Relaxed crystal structures

Li2MgZrO4 (I-4m2), relaxed in r2SCAN+rVV10:
{"group": "I-4m2", "cell": {"a": 4.204, "c": 8.88}, "sites": [["Li", "2a", 0, 0, 0], ["Li", "2c", 0, 0.5, 0.25], ["Mg", "2b", 0, 0, 0.5], ["Zr", "2d", 0, 0.5, 0.75], ["O", "4e", 0, 0, 0.2629], ["O", "4f", 0, 0.5, 0.5168]]}

Mg2TaN3 (Cmc21), relaxed in r2SCAN+rVV10:
{"group": "Cmc2_1", "cell": {"a": 10.114, "b": 5.938, "c": 5.227}, "sites": [["Mg", "8b", 0.1696, 0.1612, 0], ["Ta", "4a", 0, 0.3319, 0.5003], ["N", "4a", 0, 0.3493, 0.8786], ["N", "8b", 0.156, 0.1757, 0.4009]]}

Li2MgZrO4 (Imm2), relaxed in r2SCAN+rVV10:
{"group": "Imm2", "cell": {"a": 4.198, "b": 4.207, "c": 8.899}, "sites": [["Li", "2a", 0, 0, 0.025], ["Li", "2b", 0, 0.5, 0.2888], ["Mg", "2a", 0, 0, 0.525], ["Zr", "2b", 0, 0.5, 0.7738], ["O", "2a", 0, 0, 0.2876], ["O", "2a", 0, 0, 0.7614], ["O", "2b", 0, 0.5, 0.5396], ["O", "2b", 0, 0.5, 1.0051]]}
